Relaxed structures from a DFT study of Ir(MeCp)(cod) adsorbed on Ir(111) precovered with 1.2 (MeCp) per nm²

They can include metastable forms and reference structures, such as a clean host or a free molecule. Learned potentials proposed many of the starting structures, and made any amorphous part.

A slab (C26H33Ir151), relaxed in rev-vdW-DF2 with the first 100 atoms held:
210
Lattice="13.643 0 0 -6.8215 11.8152 0 0 0 32.5" pbc="T T F"
Ir 1.364 0.788 6
Ir 4.093 0.788 6
Ir 6.821 0.788 6
Ir 9.55 0.788 6
Ir 12.279 0.788 6
Ir 0 3.151 6
Ir 2.729 3.151 6
Ir 5.457 3.151 6
Ir 8.186 3.151 6
Ir 10.914 3.151 6
Ir -1.364 5.514 6
Ir 1.364 5.514 6
Ir 4.093 5.514 6
Ir 6.822 5.514 6
Ir 9.55 5.514 6
Ir -2.729 7.877 6
Ir 0 7.877 6
Ir 2.729 7.877 6
Ir 5.457 7.877 6
Ir 8.186 7.877 6
Ir -4.093 10.24 6
Ir -1.364 10.24 6
Ir 1.364 10.24 6
Ir 4.093 10.24 6
Ir 6.822 10.24 6
Ir 0 0 8.228
Ir 2.729 0 8.228
Ir 5.457 0 8.228
Ir 8.186 0 8.228
Ir 10.914 0 8.228
Ir -1.364 2.363 8.228
Ir 1.364 2.363 8.228
Ir 4.093 2.363 8.228
Ir 6.822 2.363 8.228
Ir 9.55 2.363 8.228
Ir -2.729 4.726 8.228
Ir 0 4.726 8.228
Ir 2.729 4.726 8.228
Ir 5.457 4.726 8.228
Ir 8.186 4.726 8.228
Ir -4.093 7.089 8.228
Ir -1.364 7.089 8.228
Ir 1.364 7.089 8.228
Ir 4.093 7.089 8.228
Ir 6.821 7.089 8.228
Ir -5.457 9.452 8.228
Ir -2.729 9.452 8.228
Ir 0 9.452 8.228
Ir 2.729 9.452 8.228
Ir 5.457 9.452 8.228
Ir 0 1.575 10.456
Ir 2.729 1.575 10.456
Ir 5.457 1.575 10.456
Ir 8.186 1.575 10.456
Ir 10.914 1.575 10.456
Ir -1.364 3.938 10.456
Ir 1.364 3.938 10.456
Ir 4.093 3.938 10.456
Ir 6.822 3.938 10.456
Ir 9.55 3.938 10.456
Ir -2.729 6.301 10.456
Ir 0 6.301 10.456
Ir 2.729 6.301 10.456
Ir 5.457 6.301 10.456
Ir 8.186 6.301 10.456
Ir -4.093 8.665 10.456
Ir -1.364 8.665 10.456
Ir 1.364 8.665 10.456
Ir 4.093 8.665 10.456
Ir 6.821 8.665 10.456
Ir -5.457 11.027 10.456
Ir -2.729 11.027 10.456
Ir 0 11.027 10.456
Ir 2.729 11.027 10.456
Ir 5.457 11.027 10.456
Ir 1.364 0.788 12.684
Ir 4.093 0.788 12.684
Ir 6.821 0.788 12.684
Ir 9.55 0.788 12.684
Ir 12.279 0.788 12.684
Ir 0 3.151 12.684
Ir 2.729 3.151 12.684
Ir 5.457 3.151 12.684
Ir 8.186 3.151 12.684
Ir 10.914 3.151 12.684
Ir -1.364 5.514 12.684
Ir 1.364 5.514 12.684
Ir 4.093 5.514 12.684
Ir 6.822 5.514 12.684
Ir 9.55 5.514 12.684
Ir -2.729 7.877 12.684
Ir 0 7.877 12.684
Ir 2.729 7.877 12.684
Ir 5.457 7.877 12.684
Ir 8.186 7.877 12.684
Ir -4.093 10.24 12.684
Ir -1.364 10.24 12.684
Ir 1.364 10.24 12.684
Ir 4.093 10.24 12.684
Ir 6.822 10.24 12.684
Ir -1.362 2.365 14.888
Ir 1.369 2.362 14.899
Ir 4.093 2.363 14.899
Ir 6.817 2.363 14.892
Ir 9.549 2.363 14.892
Ir -2.728 4.734 14.9
Ir 0.005 4.732 14.894
Ir 2.728 4.743 14.919
Ir 5.453 4.739 14.908
Ir 8.184 4.73 14.895
Ir -4.095 7.109 14.918
Ir -1.364 7.103 14.912
Ir 1.38 7.084 14.915
Ir 4.091 7.091 14.918
Ir 6.816 7.091 14.907
Ir -5.446 9.445 14.914
Ir -0.008 9.446 14.912
Ir 2.74 9.44 14.908
Ir 5.444 9.445 14.918
Ir -2.732 9.453 14.918
Ir -6.816 11.81 14.901
Ir -4.079 11.804 14.909
Ir -1.381 11.807 14.912
Ir 1.359 11.809 14.898
Ir 4.093 11.808 14.888
Ir -0.008 1.581 17.085
Ir 2.722 1.595 17.075
Ir 5.462 1.596 17.081
Ir 8.19 1.583 17.078
Ir 10.916 1.581 17.076
Ir -1.368 3.933 17.081
Ir 1.342 3.921 17.086
Ir 4.094 3.9 17.064
Ir 6.832 3.929 17.081
Ir 9.549 3.929 17.081
Ir -2.726 6.257 17.067
Ir -0.013 6.279 17.072
Ir 8.182 6.276 17.076
Ir 1.344 8.684 17.052
Ir 6.83 8.677 17.055
Ir -5.491 11.057 17.053
Ir 0.031 11.052 17.062
Ir 2.73 11.056 17.068
Ir 5.455 11.062 17.08
Ir 5.487 6.292 17.151
Ir -1.339 8.648 17.168
Ir 2.713 6.275 17.27
Ir -4.115 8.641 17.262
Ir 4.095 8.7 17.266
Ir -2.719 11.056 17.265
C 5.027 6.609 19.211
C -1.859 8.933 19.223
C 3.651 6.007 19.264
C 2.655 7.042 19.316
C 4.774 8.09 19.256
C -3.255 8.373 19.259
C 3.363 8.354 19.31
C -4.217 9.441 19.301
C -2.064 10.424 19.269
C -3.469 10.728 19.302
H 9.564 1.069 19.676
H 3.499 5.002 19.665
H -3.439 7.377 19.668
H 5.524 8.767 19.673
H -5.211 9.359 19.741
H -1.299 11.081 19.692
H -3.895 11.635 19.734
H 6.948 2.51 19.82
H 1.673 6.92 19.772
H 2.928 9.249 19.757
H 1.058 10.781 19.883
H 6.233 5.007 20.049
H 7.023 6.595 20.045
H -0.824 7.251 20.108
H 0.121 8.761 20.093
H 4.653 2.661 20.17
C 6.058 6.082 20.186
C -0.887 8.344 20.227
C 9.351 0.514 20.59
C 1.634 11.209 20.702
C 6.679 2.56 20.887
C 5.175 2.63 21.144
H 8.567 3.548 21.249
H 5.72 6.254 21.226
H 4.33 0.642 21.265
H -1.221 8.565 21.259
H 10.931 2.635 21.526
C 7.66 3.176 21.749
H 4.923 3.575 21.655
H 12.068 1.313 21.827
C 10.007 0.722 21.86
Ir 7.725 1.077 21.976
C 4.684 1.421 21.957
C 11.087 1.722 22.119
C 1.668 10.789 22.075
H 1.095 9.972 22.51
H 3.813 1.689 22.588
C 5.791 0.811 22.798
H 6.914 4.913 22.834
C 2.642 11.591 22.769
C 7.328 3.906 23.038
H -1.216 11.58 23.077
H 11.133 1.998 23.182
H 8.276 4.068 23.577
C 6.601 1.582 23.709
H 5.331 3.337 23.72
H 2.9 11.505 23.823
C 6.383 3.08 23.924
H 6.981 1.048 24.588
H 6.551 3.328 24.983
